Relaxed structures from a DFT study of an adlayer of NH2 on Pt(111)

They can include metastable forms and reference structures, such as a clean host or a free molecule. Learned potentials proposed many of the starting structures, and made any amorphous part.

A slab (H2NPt76), relaxed in rev-vdW-DF2 with the first 38 atoms held:
79
Lattice="12.1874 0 0 -6.0937 10.5546 0 0 0 22.5" pbc="T T F"
Pt 0 0 6
Pt 4.811 0.555 6
Pt 9.622 1.111 6
Pt 2.245 1.667 6
Pt 7.056 2.222 6
Pt -0.321 2.777 6
Pt 4.49 3.333 6
Pt 9.301 3.889 6
Pt 1.924 4.444 6
Pt 6.735 5 6
Pt -0.641 5.555 6
Pt 4.169 6.111 6
Pt -3.207 6.666 6
Pt 1.604 7.222 6
Pt 6.414 7.777 6
Pt -0.962 8.333 6
Pt 3.849 8.888 6
Pt -3.528 9.444 6
Pt 1.283 9.999 6
Pt 3.207 0.37 8.283
Pt 8.018 0.926 8.283
Pt 0.641 1.481 8.283
Pt 5.452 2.037 8.283
Pt 10.263 2.592 8.283
Pt 2.886 3.148 8.283
Pt 7.697 3.703 8.283
Pt 0.321 4.259 8.283
Pt 5.132 4.814 8.283
Pt -2.245 5.37 8.283
Pt 2.566 5.925 8.283
Pt 7.377 6.481 8.283
Pt 0 7.036 8.283
Pt 4.811 7.592 8.283
Pt -2.566 8.147 8.283
Pt 2.245 8.703 8.283
Pt -5.132 9.258 8.283
Pt -0.321 9.814 8.283
Pt 4.49 10.369 8.283
Pt 1.622 0.183 10.536
Pt 6.421 0.742 10.537
Pt 11.225 1.304 10.539
Pt 3.861 1.854 10.54
Pt 8.655 2.427 10.537
Pt 1.283 2.951 10.511
Pt 6.094 3.532 10.541
Pt -1.282 4.086 10.539
Pt 8.325 5.203 10.541
Pt -1.596 6.859 10.544
Pt -4.162 7.964 10.535
Pt 5.47 9.082 10.526
Pt -1.893 9.624 10.54
Pt 2.883 10.204 10.527
Pt 3.536 4.642 10.552
Pt 0.969 5.751 10.552
Pt 5.73 6.303 10.619
Pt 3.212 7.415 10.554
Pt 0.68 8.486 10.62
Pt 0.038 0.048 12.831
Pt 4.833 0.586 12.843
Pt 9.634 1.18 12.835
Pt 2.269 1.677 12.831
Pt 7.064 2.272 12.838
Pt -0.32 2.808 12.831
Pt 4.505 3.355 12.831
Pt 9.305 3.932 12.833
Pt 1.904 4.384 12.758
Pt -0.633 5.582 12.832
Pt -3.18 6.703 12.842
Pt 6.474 7.842 12.843
Pt 3.904 9.017 12.775
Pt -3.49 9.477 12.833
Pt 1.299 10.085 12.849
Pt 6.761 5.036 12.851
Pt 4.232 6.187 12.95
Pt -0.947 8.37 12.857
Pt 1.621 7.316 12.95
N 2.883 6.648 14.455
H 2.539 5.855 15.003
H 3.207 7.397 15.074

A slab (H2NPt76), relaxed in rev-vdW-DF2 with the first 38 atoms held:
79
Lattice="12.1874 0 0 -6.0937 10.5546 0 0 0 22.5" pbc="T T F"
Pt 0 0 6
Pt 4.811 0.555 6
Pt 9.622 1.111 6
Pt 2.245 1.667 6
Pt 7.056 2.222 6
Pt -0.321 2.777 6
Pt 4.49 3.333 6
Pt 9.301 3.889 6
Pt 1.924 4.444 6
Pt 6.735 5 6
Pt -0.641 5.555 6
Pt 4.169 6.111 6
Pt -3.207 6.666 6
Pt 1.604 7.222 6
Pt 6.414 7.777 6
Pt -0.962 8.333 6
Pt 3.849 8.888 6
Pt -3.528 9.444 6
Pt 1.283 9.999 6
Pt 3.207 0.37 8.283
Pt 8.018 0.926 8.283
Pt 0.641 1.481 8.283
Pt 5.452 2.037 8.283
Pt 10.263 2.592 8.283
Pt 2.886 3.148 8.283
Pt 7.697 3.703 8.283
Pt 0.321 4.259 8.283
Pt 5.132 4.814 8.283
Pt -2.245 5.37 8.283
Pt 2.566 5.925 8.283
Pt 7.377 6.481 8.283
Pt 0 7.036 8.283
Pt 4.811 7.592 8.283
Pt -2.566 8.147 8.283
Pt 2.245 8.703 8.283
Pt -5.132 9.258 8.283
Pt -0.321 9.814 8.283
Pt 4.49 10.369 8.283
Pt 1.606 0.182 10.541
Pt 6.423 0.741 10.534
Pt 11.228 1.295 10.539
Pt 3.853 1.849 10.54
Pt 1.288 2.961 10.535
Pt 6.098 3.517 10.54
Pt 3.532 4.628 10.541
Pt 0.965 5.735 10.535
Pt 5.775 6.296 10.535
Pt -1.603 6.849 10.539
Pt 3.207 7.406 10.539
Pt -4.171 7.959 10.535
Pt 0.642 8.514 10.541
Pt 5.452 9.072 10.542
Pt -1.922 9.626 10.541
Pt 2.886 10.188 10.534
Pt 8.677 2.438 10.596
Pt -1.29 4.073 10.571
Pt 8.35 5.176 10.573
Pt 0.009 0.001 12.836
Pt 4.813 0.56 12.833
Pt 9.633 1.083 12.826
Pt 2.258 1.667 12.834
Pt 7.036 2.209 12.826
Pt -0.288 2.767 12.822
Pt 4.489 3.34 12.836
Pt 1.936 4.447 12.837
Pt 6.709 5.017 12.823
Pt -0.613 5.573 12.819
Pt 4.167 6.124 12.835
Pt -3.21 6.701 12.824
Pt 1.612 7.227 12.836
Pt 6.415 7.786 12.837
Pt -0.956 8.34 12.837
Pt 3.852 8.888 12.836
Pt -3.522 9.453 12.837
Pt 1.285 9.999 12.833
Pt 9.293 3.872 12.977
N 9.389 4.096 14.934
H -1.845 4.242 15.285
H 8.778 4.838 15.293

A slab (H8N4Pt76), relaxed in rev-vdW-DF2 with the first 38 atoms held:
88
Lattice="12.1874 0 0 -6.0937 10.5546 0 0 0 22.5" pbc="T T F"
Pt 0 0 6
Pt 4.811 0.555 6
Pt 9.622 1.111 6
Pt 2.245 1.667 6
Pt 7.056 2.222 6
Pt -0.321 2.777 6
Pt 4.49 3.333 6
Pt 9.301 3.889 6
Pt 1.924 4.444 6
Pt 6.735 5 6
Pt -0.641 5.555 6
Pt 4.169 6.111 6
Pt -3.207 6.666 6
Pt 1.604 7.222 6
Pt 6.414 7.777 6
Pt -0.962 8.333 6
Pt 3.849 8.888 6
Pt -3.528 9.444 6
Pt 1.283 9.999 6
Pt 3.207 0.37 8.283
Pt 8.018 0.926 8.283
Pt 0.641 1.481 8.283
Pt 5.452 2.037 8.283
Pt 10.263 2.592 8.283
Pt 2.886 3.148 8.283
Pt 7.697 3.703 8.283
Pt 0.321 4.259 8.283
Pt 5.132 4.814 8.283
Pt -2.245 5.37 8.283
Pt 2.566 5.925 8.283
Pt 7.377 6.481 8.283
Pt 0 7.036 8.283
Pt 4.811 7.592 8.283
Pt -2.566 8.147 8.283
Pt 2.245 8.703 8.283
Pt -5.132 9.258 8.283
Pt -0.321 9.814 8.283
Pt 4.49 10.369 8.283
Pt 6.442 0.784 10.522
Pt 11.239 1.312 10.527
Pt 3.85 1.891 10.517
Pt 1.316 2.983 10.519
Pt -1.276 4.109 10.519
Pt 8.359 5.186 10.5
Pt 5.777 6.327 10.518
Pt 3.216 7.416 10.498
Pt -4.142 7.984 10.534
Pt 5.477 9.107 10.532
Pt -1.937 9.64 10.525
Pt 2.898 10.217 10.529
Pt 6.105 3.548 10.55
Pt 0.999 5.758 10.55
Pt -1.539 6.843 10.61
Pt 0.6 8.565 10.594
Pt 1.6 0.166 10.7
Pt 8.662 2.39 10.702
Pt 3.528 4.612 10.707
Pt 4.869 0.674 12.693
Pt -0.256 2.886 12.7
Pt 2.324 1.828 12.848
Pt 6.812 5.176 12.783
Pt -3.184 6.72 12.765
Pt 1.696 7.405 12.789
Pt 6.474 7.889 12.832
Pt 3.9 8.942 12.752
Pt 1.378 10.14 12.835
Pt 9.381 4.046 12.859
Pt -0.578 5.734 12.945
Pt 4.253 6.276 12.871
Pt 0.083 0.125 12.973
Pt 9.679 1.279 12.977
Pt 7.147 2.378 12.977
Pt 4.558 3.523 12.984
Pt 2.026 4.612 12.989
Pt -0.864 8.503 12.958
Pt -3.483 9.599 12.977
N 10.927 0.59 14.489
N 5.818 2.864 14.497
N 0.667 5.097 14.484
N -2.209 8.938 14.482
H 5.468 2.075 15.046
H 0.318 4.308 15.033
H -2.541 8.129 15.014
H 4.478 10.347 15.023
H 11.261 1.328 15.114
H 6.153 3.615 15.107
H 0.989 5.854 15.092
H -1.896 9.684 15.107

A slab (H8N4Pt76), relaxed in rev-vdW-DF2 with the first 38 atoms held:
88
Lattice="12.1874 0 0 -6.0937 10.5546 0 0 0 22.5" pbc="T T F"
Pt 0 0 6
Pt 4.811 0.555 6
Pt 9.622 1.111 6
Pt 2.245 1.667 6
Pt 7.056 2.222 6
Pt -0.321 2.777 6
Pt 4.49 3.333 6
Pt 9.301 3.889 6
Pt 1.924 4.444 6
Pt 6.735 5 6
Pt -0.641 5.555 6
Pt 4.169 6.111 6
Pt -3.207 6.666 6
Pt 1.604 7.222 6
Pt 6.414 7.777 6
Pt -0.962 8.333 6
Pt 3.849 8.888 6
Pt -3.528 9.444 6
Pt 1.283 9.999 6
Pt 3.207 0.37 8.283
Pt 8.018 0.926 8.283
Pt 0.641 1.481 8.283
Pt 5.452 2.037 8.283
Pt 10.263 2.592 8.283
Pt 2.886 3.148 8.283
Pt 7.697 3.703 8.283
Pt 0.321 4.259 8.283
Pt 5.132 4.814 8.283
Pt -2.245 5.37 8.283
Pt 2.566 5.925 8.283
Pt 7.377 6.481 8.283
Pt 0 7.036 8.283
Pt 4.811 7.592 8.283
Pt -2.566 8.147 8.283
Pt 2.245 8.703 8.283
Pt -5.132 9.258 8.283
Pt -0.321 9.814 8.283
Pt 4.49 10.369 8.283
Pt 1.611 0.192 10.537
Pt 11.249 1.266 10.51
Pt 8.66 2.432 10.52
Pt 1.3 2.975 10.544
Pt 6.063 3.498 10.5
Pt -1.303 4.113 10.505
Pt 8.331 5.211 10.537
Pt 0.947 5.749 10.517
Pt 5.781 6.325 10.535
Pt 3.263 7.443 10.529
Pt -4.158 7.969 10.546
Pt 0.656 8.54 10.518
Pt -1.884 9.632 10.509
Pt 2.93 10.185 10.55
Pt 6.466 0.718 10.6
Pt 3.822 1.851 10.605
Pt 3.488 4.646 10.612
Pt -1.617 6.828 10.696
Pt 5.485 9.078 10.793
Pt -0.377 2.84 12.669
Pt 6.723 4.976 12.749
Pt 1.673 7.283 12.683
Pt -3.396 9.494 12.74
Pt 9.66 1.241 12.773
Pt 9.297 3.959 12.833
Pt 4.235 6.168 12.837
Pt 4.897 0.61 12.86
Pt 2.357 1.713 12.928
Pt 7.078 2.31 12.852
Pt 4.535 3.378 12.861
Pt 1.987 4.518 12.926
Pt -0.864 8.444 12.861
Pt 1.345 10.133 12.941
Pt 0.095 0.053 12.989
Pt -0.604 5.673 12.966
Pt -3.119 6.734 12.973
Pt 6.48 7.838 13.009
Pt 3.934 8.995 13.026
N 1.174 0.996 14.482
N 0.668 5 14.467
N 7.735 7.146 14.507
N 2.56 9.487 14.502
H 0.655 1.686 15.028
H 0.296 4.229 15.026
H 7.399 6.333 15.03
H 2.182 8.71 15.048
H 1.677 0.354 15.102
H 1.014 5.746 15.076
H -4.119 7.875 15.143
H 2.869 10.247 15.114

A slab (H8N4Pt76), relaxed in rev-vdW-DF2 with the first 38 atoms held:
88
Lattice="12.1874 0 0 -6.0937 10.5546 0 0 0 22.5" pbc="T T F"
Pt 0 0 6
Pt 4.811 0.555 6
Pt 9.622 1.111 6
Pt 2.245 1.667 6
Pt 7.056 2.222 6
Pt -0.321 2.777 6
Pt 4.49 3.333 6
Pt 9.301 3.889 6
Pt 1.924 4.444 6
Pt 6.735 5 6
Pt -0.641 5.555 6
Pt 4.169 6.111 6
Pt -3.207 6.666 6
Pt 1.604 7.222 6
Pt 6.414 7.777 6
Pt -0.962 8.333 6
Pt 3.849 8.888 6
Pt -3.528 9.444 6
Pt 1.283 9.999 6
Pt 3.207 0.37 8.283
Pt 8.018 0.926 8.283
Pt 0.641 1.481 8.283
Pt 5.452 2.037 8.283
Pt 10.263 2.592 8.283
Pt 2.886 3.148 8.283
Pt 7.697 3.703 8.283
Pt 0.321 4.259 8.283
Pt 5.132 4.814 8.283
Pt -2.245 5.37 8.283
Pt 2.566 5.925 8.283
Pt 7.377 6.481 8.283
Pt 0 7.036 8.283
Pt 4.811 7.592 8.283
Pt -2.566 8.147 8.283
Pt 2.245 8.703 8.283
Pt -5.132 9.258 8.283
Pt -0.321 9.814 8.283
Pt 4.49 10.369 8.283
Pt 11.202 1.327 10.519
Pt 1.311 2.984 10.521
Pt 6.104 3.528 10.55
Pt -1.286 4.132 10.52
Pt 8.364 5.199 10.518
Pt 5.769 6.3 10.516
Pt 3.227 7.385 10.495
Pt -4.152 7.957 10.517
Pt 0.65 8.55 10.535
Pt 5.471 9.094 10.526
Pt -1.934 9.627 10.515
Pt 2.91 10.212 10.508
Pt 1.55 0.215 10.587
Pt 6.414 0.771 10.56
Pt 3.878 1.827 10.61
Pt 1.001 5.743 10.551
Pt 8.643 2.389 10.697
Pt 3.53 4.569 10.698
Pt -1.524 6.877 10.692
Pt -0.299 2.869 12.69
Pt 3.877 8.88 12.743
Pt 4.736 0.557 12.847
Pt 2.244 1.754 12.843
Pt 6.8 5.14 12.783
Pt 1.673 7.345 12.775
Pt 6.424 7.842 12.828
Pt -3.608 9.479 12.78
Pt 1.401 10.082 12.75
Pt 0.02 0.088 12.933
Pt 9.358 4.041 12.859
Pt 4.239 6.21 12.873
Pt -3.222 6.738 12.863
Pt -0.993 8.373 12.94
Pt 9.642 1.265 12.979
Pt 7.128 2.346 12.974
Pt 4.541 3.456 12.987
Pt 2.02 4.55 12.983
Pt -0.579 5.683 12.977
N -1.059 9.793 14.447
N 10.894 0.558 14.475
N 5.812 2.834 14.504
N 0.679 5.024 14.494
H 0.331 4.234 15.042
H -0.191 9.887 14.982
H 4.454 10.31 15.006
H 11.248 1.287 15.099
H 5.457 2.059 15.068
H 6.142 3.601 15.096
H 1.002 5.779 15.105
H -1.868 9.674 15.063

A slab (H8N4Pt76), relaxed in rev-vdW-DF2 with the first 38 atoms held:
88
Lattice="12.1874 0 0 -6.0937 10.5546 0 0 0 22.5" pbc="T T F"
Pt 0 0 6
Pt 4.811 0.555 6
Pt 9.622 1.111 6
Pt 2.245 1.667 6
Pt 7.056 2.222 6
Pt -0.321 2.777 6
Pt 4.49 3.333 6
Pt 9.301 3.889 6
Pt 1.924 4.444 6
Pt 6.735 5 6
Pt -0.641 5.555 6
Pt 4.169 6.111 6
Pt -3.207 6.666 6
Pt 1.604 7.222 6
Pt 6.414 7.777 6
Pt -0.962 8.333 6
Pt 3.849 8.888 6
Pt -3.528 9.444 6
Pt 1.283 9.999 6
Pt 3.207 0.37 8.283
Pt 8.018 0.926 8.283
Pt 0.641 1.481 8.283
Pt 5.452 2.037 8.283
Pt 10.263 2.592 8.283
Pt 2.886 3.148 8.283
Pt 7.697 3.703 8.283
Pt 0.321 4.259 8.283
Pt 5.132 4.814 8.283
Pt -2.245 5.37 8.283
Pt 2.566 5.925 8.283
Pt 7.377 6.481 8.283
Pt 0 7.036 8.283
Pt 4.811 7.592 8.283
Pt -2.566 8.147 8.283
Pt 2.245 8.703 8.283
Pt -5.132 9.258 8.283
Pt -0.321 9.814 8.283
Pt 4.49 10.369 8.283
Pt 1.601 0.208 10.536
Pt 11.237 1.297 10.536
Pt 1.302 2.976 10.544
Pt 6.081 3.481 10.515
Pt -1.295 4.097 10.496
Pt 8.344 5.208 10.513
Pt 0.973 5.737 10.501
Pt 5.767 6.349 10.524
Pt 3.241 7.436 10.544
Pt -4.194 7.983 10.54
Pt 0.669 8.524 10.534
Pt -1.895 9.627 10.486
Pt 6.48 0.706 10.601
Pt 3.827 1.856 10.614
Pt 8.616 2.425 10.595
Pt 3.574 4.612 10.61
Pt -1.644 6.865 10.6
Pt 2.931 10.189 10.557
Pt 5.465 9.099 10.798
Pt 6.754 5.056 12.673
Pt -3.419 9.49 12.723
Pt 4.877 0.505 12.77
Pt 9.695 1.249 12.801
Pt -0.331 2.913 12.753
Pt 9.355 3.991 12.834
Pt 1.942 4.494 12.838
Pt -0.59 5.614 12.837
Pt 4.192 6.2 12.841
Pt 1.629 7.192 12.76
Pt -0.873 8.363 12.833
Pt 2.363 1.716 12.929
Pt -3.123 6.738 12.929
Pt 1.342 10.091 12.939
Pt 0.083 0.081 12.992
Pt 7.133 2.33 12.968
Pt 4.518 3.452 12.952
Pt 6.467 7.873 13.026
Pt 3.922 8.995 13.029
N 1.165 1.027 14.483
N 5.776 2.79 14.471
N 7.761 7.176 14.492
N 2.539 9.441 14.502
H 0.664 1.746 15.014
H 5.427 1.988 15.003
H 7.437 6.368 15.027
H 2.174 8.646 15.033
H 1.648 0.38 15.111
H 6.09 3.536 15.097
H -4.066 7.903 15.115
H 2.844 10.194 15.125

A slab (H12N6Pt76), relaxed in rev-vdW-DF2 with the first 38 atoms held:
94
Lattice="12.1874 0 0 -6.0937 10.5546 0 0 0 22.5" pbc="T T F"
Pt 0 0 6
Pt 4.811 0.555 6
Pt 9.622 1.111 6
Pt 2.245 1.667 6
Pt 7.056 2.222 6
Pt -0.321 2.777 6
Pt 4.49 3.333 6
Pt 9.301 3.889 6
Pt 1.924 4.444 6
Pt 6.735 5 6
Pt -0.641 5.555 6
Pt 4.169 6.111 6
Pt -3.207 6.666 6
Pt 1.604 7.222 6
Pt 6.414 7.777 6
Pt -0.962 8.333 6
Pt 3.849 8.888 6
Pt -3.528 9.444 6
Pt 1.283 9.999 6
Pt 3.207 0.37 8.283
Pt 8.018 0.926 8.283
Pt 0.641 1.481 8.283
Pt 5.452 2.037 8.283
Pt 10.263 2.592 8.283
Pt 2.886 3.148 8.283
Pt 7.697 3.703 8.283
Pt 0.321 4.259 8.283
Pt 5.132 4.814 8.283
Pt -2.245 5.37 8.283
Pt 2.566 5.925 8.283
Pt 7.377 6.481 8.283
Pt 0 7.036 8.283
Pt 4.811 7.592 8.283
Pt -2.566 8.147 8.283
Pt 2.245 8.703 8.283
Pt -5.132 9.258 8.283
Pt -0.321 9.814 8.283
Pt 4.49 10.369 8.283
Pt 1.598 0.21 10.516
Pt 11.232 1.292 10.497
Pt 1.318 2.971 10.537
Pt 6.056 3.495 10.51
Pt -1.292 4.131 10.494
Pt 8.364 5.224 10.512
Pt 0.983 5.734 10.519
Pt 5.764 6.328 10.512
Pt 3.252 7.422 10.521
Pt -4.171 7.957 10.521
Pt 0.646 8.53 10.536
Pt -1.897 9.614 10.503
Pt 2.926 10.191 10.513
Pt 6.447 0.72 10.616
Pt 8.602 2.44 10.584
Pt 3.85 1.817 10.695
Pt 3.522 4.579 10.695
Pt -1.579 6.863 10.771
Pt 5.471 9.085 10.77
Pt -0.356 2.864 12.664
Pt 6.769 5.057 12.667
Pt 1.678 7.268 12.697
Pt -3.515 9.472 12.674
Pt 9.691 1.26 12.776
Pt 9.348 3.99 12.834
Pt 1.419 10.138 12.841
Pt 4.793 0.528 12.886
Pt 4.235 6.211 12.857
Pt 0.048 0.075 12.962
Pt 2.312 1.72 12.953
Pt 7.127 2.342 12.954
Pt 4.535 3.459 12.998
Pt 2.001 4.519 12.968
Pt -0.584 5.648 12.995
Pt -3.165 6.725 12.994
Pt 6.444 7.866 13.003
Pt -0.929 8.357 12.971
Pt 3.93 8.989 12.999
N 1.098 1.005 14.489
N 5.828 2.836 14.506
N 0.679 4.983 14.506
N 7.681 7.173 14.519
N 2.561 9.496 14.481
N -1.02 9.769 14.497
H 0.557 1.688 15.023
H 7.324 6.369 15.042
H 2.204 8.703 15.02
H -0.165 9.892 15.046
H 1.562 0.343 15.114
H 5.478 2.058 15.068
H 6.165 3.598 15.099
H 0.312 4.207 15.059
H 1.012 5.737 15.113
H -1.835 9.652 15.103
H 2.906 10.244 15.09
H -4.18 7.903 15.156

A slab (H12N6Pt76), relaxed in rev-vdW-DF2 with the first 38 atoms held:
94
Lattice="12.1874 0 0 -6.0937 10.5546 0 0 0 22.5" pbc="T T F"
Pt 0 0 6
Pt 4.811 0.555 6
Pt 9.622 1.111 6
Pt 2.245 1.667 6
Pt 7.056 2.222 6
Pt -0.321 2.777 6
Pt 4.49 3.333 6
Pt 9.301 3.889 6
Pt 1.924 4.444 6
Pt 6.735 5 6
Pt -0.641 5.555 6
Pt 4.169 6.111 6
Pt -3.207 6.666 6
Pt 1.604 7.222 6
Pt 6.414 7.777 6
Pt -0.962 8.333 6
Pt 3.849 8.888 6
Pt -3.528 9.444 6
Pt 1.283 9.999 6
Pt 3.207 0.37 8.283
Pt 8.018 0.926 8.283
Pt 0.641 1.481 8.283
Pt 5.452 2.037 8.283
Pt 10.263 2.592 8.283
Pt 2.886 3.148 8.283
Pt 7.697 3.703 8.283
Pt 0.321 4.259 8.283
Pt 5.132 4.814 8.283
Pt -2.245 5.37 8.283
Pt 2.566 5.925 8.283
Pt 7.377 6.481 8.283
Pt 0 7.036 8.283
Pt 4.811 7.592 8.283
Pt -2.566 8.147 8.283
Pt 2.245 8.703 8.283
Pt -5.132 9.258 8.283
Pt -0.321 9.814 8.283
Pt 4.49 10.369 8.283
Pt 1.611 0.185 10.532
Pt 6.392 0.764 10.54
Pt 11.217 1.292 10.502
Pt 1.324 2.97 10.549
Pt 6.038 3.493 10.517
Pt -1.293 4.101 10.513
Pt 8.364 5.183 10.516
Pt 1.014 5.729 10.518
Pt 5.746 6.305 10.514
Pt 3.24 7.404 10.523
Pt 0.645 8.527 10.527
Pt -1.927 9.592 10.503
Pt 2.888 10.226 10.474
Pt -4.181 7.87 10.63
Pt 5.504 9.114 10.596
Pt 3.815 1.813 10.717
Pt 8.619 2.461 10.674
Pt -1.546 6.854 10.681
Pt 3.536 4.611 10.777
Pt -0.373 2.791 12.672
Pt 6.728 4.988 12.663
Pt 3.818 8.98 12.748
Pt -3.554 9.374 12.74
Pt 1.363 10.049 12.748
Pt 1.675 7.322 12.771
Pt 4.767 0.439 12.872
Pt 9.638 1.129 12.855
Pt -0.501 5.601 12.857
Pt -0.979 8.268 12.938
Pt 6.081 10.52 12.918
Pt 2.258 1.62 12.97
Pt 7.064 2.228 12.955
Pt 4.503 3.351 13.042
Pt 9.278 3.863 12.955
Pt 2.004 4.466 13
Pt 4.194 6.122 12.984
Pt -3.253 6.636 12.992
Pt 6.427 7.765 12.967
N 1.027 0.869 14.476
N 5.787 2.693 14.533
N 0.646 4.961 14.49
N -2.976 5.244 14.508
N 5.237 7.054 14.509
N -1.017 9.668 14.471
H 0.481 1.542 15.019
H 0.27 4.184 15.039
H -2.119 5.374 15.049
H 4.723 7.772 15.027
H -0.14 9.763 14.991
H 1.482 0.188 15.088
H 5.439 1.906 15.086
H 6.14 3.437 15.14
H 8.404 5.131 15.124
H 0.98 5.719 15.092
H 5.712 6.409 15.143
H -1.817 9.548 15.097

A slab (H12N6Pt76), relaxed in rev-vdW-DF2 with the first 38 atoms held:
94
Lattice="12.1874 0 0 -6.0937 10.5546 0 0 0 22.5" pbc="T T F"
Pt 0 0 6
Pt 4.811 0.555 6
Pt 9.622 1.111 6
Pt 2.245 1.667 6
Pt 7.056 2.222 6
Pt -0.321 2.777 6
Pt 4.49 3.333 6
Pt 9.301 3.889 6
Pt 1.924 4.444 6
Pt 6.735 5 6
Pt -0.641 5.555 6
Pt 4.169 6.111 6
Pt -3.207 6.666 6
Pt 1.604 7.222 6
Pt 6.414 7.777 6
Pt -0.962 8.333 6
Pt 3.849 8.888 6
Pt -3.528 9.444 6
Pt 1.283 9.999 6
Pt 3.207 0.37 8.283
Pt 8.018 0.926 8.283
Pt 0.641 1.481 8.283
Pt 5.452 2.037 8.283
Pt 10.263 2.592 8.283
Pt 2.886 3.148 8.283
Pt 7.697 3.703 8.283
Pt 0.321 4.259 8.283
Pt 5.132 4.814 8.283
Pt -2.245 5.37 8.283
Pt 2.566 5.925 8.283
Pt 7.377 6.481 8.283
Pt 0 7.036 8.283
Pt 4.811 7.592 8.283
Pt -2.566 8.147 8.283
Pt 2.245 8.703 8.283
Pt -5.132 9.258 8.283
Pt -0.321 9.814 8.283
Pt 4.49 10.369 8.283
Pt 6.415 0.77 10.543
Pt 11.208 1.314 10.512
Pt 1.333 2.98 10.523
Pt 6.092 3.499 10.523
Pt -1.286 4.113 10.535
Pt 8.375 5.183 10.52
Pt 1.006 5.737 10.518
Pt 5.756 6.297 10.515
Pt 3.224 7.375 10.499
Pt 0.633 8.542 10.53
Pt 5.481 9.079 10.529
Pt -1.961 9.598 10.508
Pt 2.885 10.248 10.476
Pt 1.551 0.192 10.585
Pt 3.872 1.814 10.605
Pt -1.556 6.866 10.691
Pt -4.184 7.896 10.657
Pt 8.668 2.432 10.777
Pt 3.55 4.6 10.763
Pt -0.28 2.829 12.685
Pt 6.739 5.016 12.676
Pt 3.796 8.954 12.655
Pt 1.351 10.07 12.748
Pt 4.735 0.487 12.828
Pt 1.659 7.337 12.764
Pt -3.629 9.472 12.808
Pt 0.006 0.078 12.93
Pt 2.245 1.699 12.857
Pt -0.496 5.647 12.872
Pt 6.376 7.832 12.948
Pt -1.025 8.314 12.941
Pt 9.642 1.232 13.012
Pt 7.09 2.267 12.998
Pt 4.513 3.35 13.005
Pt 9.318 3.969 12.988
Pt 2.013 4.487 12.997
Pt 4.198 6.116 12.968
Pt -3.307 6.722 12.994
N 10.911 0.549 14.504
N 5.76 2.703 14.533
N 0.662 4.994 14.493
N -2.975 5.36 14.526
N 5.216 7.068 14.497
N -1.078 9.734 14.452
H 0.303 4.204 15.036
H 4.66 7.737 15.034
H -0.205 9.832 14.979
H 11.266 1.29 15.113
H 5.402 1.911 15.073
H 8.414 5.222 15.149
H -2.117 5.522 15.058
H 1.01 5.743 15.098
H 5.725 6.434 15.118
H -1.891 9.64 15.067
H 4.466 10.315 15.052
H 6.071 3.455 15.152

A slab (H12N6Pt76), relaxed in rev-vdW-DF2 with the first 38 atoms held:
94
Lattice="12.1874 0 0 -6.0937 10.5546 0 0 0 22.5" pbc="T T F"
Pt 0 0 6
Pt 4.811 0.555 6
Pt 9.622 1.111 6
Pt 2.245 1.667 6
Pt 7.056 2.222 6
Pt -0.321 2.777 6
Pt 4.49 3.333 6
Pt 9.301 3.889 6
Pt 1.924 4.444 6
Pt 6.735 5 6
Pt -0.641 5.555 6
Pt 4.169 6.111 6
Pt -3.207 6.666 6
Pt 1.604 7.222 6
Pt 6.414 7.777 6
Pt -0.962 8.333 6
Pt 3.849 8.888 6
Pt -3.528 9.444 6
Pt 1.283 9.999 6
Pt 3.207 0.37 8.283
Pt 8.018 0.926 8.283
Pt 0.641 1.481 8.283
Pt 5.452 2.037 8.283
Pt 10.263 2.592 8.283
Pt 2.886 3.148 8.283
Pt 7.697 3.703 8.283
Pt 0.321 4.259 8.283
Pt 5.132 4.814 8.283
Pt -2.245 5.37 8.283
Pt 2.566 5.925 8.283
Pt 7.377 6.481 8.283
Pt 0 7.036 8.283
Pt 4.811 7.592 8.283
Pt -2.566 8.147 8.283
Pt 2.245 8.703 8.283
Pt -5.132 9.258 8.283
Pt -0.321 9.814 8.283
Pt 4.49 10.369 8.283
Pt 6.43 0.775 10.511
Pt 11.236 1.296 10.513
Pt 3.862 1.922 10.513
Pt 1.341 2.985 10.51
Pt -1.263 4.087 10.5
Pt 8.359 5.167 10.509
Pt 0.977 5.741 10.533
Pt 5.766 6.307 10.54
Pt 3.2 7.398 10.507
Pt -4.112 7.962 10.511
Pt 5.446 9.106 10.508
Pt -1.945 9.639 10.518
Pt 6.119 3.575 10.606
Pt 0.561 8.546 10.565
Pt 2.902 10.157 10.59
Pt 1.597 0.152 10.686
Pt 8.647 2.338 10.677
Pt -1.597 6.818 10.688
Pt 3.549 4.651 10.809
Pt 4.84 0.652 12.677
Pt -0.232 2.827 12.681
Pt 1.571 7.334 12.735
Pt 6.494 7.918 12.664
Pt 2.325 1.799 12.849
Pt 9.437 3.895 12.79
Pt 6.791 5.083 12.837
Pt 3.799 8.922 12.82
Pt 1.296 10.1 12.843
Pt -3.143 6.622 12.877
Pt 0.095 0.108 12.968
Pt 9.68 1.192 12.963
Pt 7.155 2.301 12.991
Pt 4.549 3.446 13.046
Pt 1.965 4.542 13.024
Pt -0.594 5.671 12.958
Pt 4.157 6.192 12.982
Pt -0.912 8.475 12.979
Pt -3.49 9.591 12.972
N 10.951 0.588 14.501
N 5.819 2.732 14.532
N 0.604 5.013 14.523
N 7.851 5.911 14.452
N 4.1 7.648 14.465
N -2.231 8.97 14.512
H 8.335 5.227 15.04
H 7.351 6.606 15.012
H 4.964 7.787 14.996
H 11.269 1.36 15.093
H 5.478 1.92 15.051
H 0.241 4.218 15.055
H 0.914 5.762 15.146
H 3.292 7.565 15.088
H -2.544 8.172 15.069
H -1.907 9.733 15.11
H 4.496 10.373 15.067
H 6.135 3.465 15.172
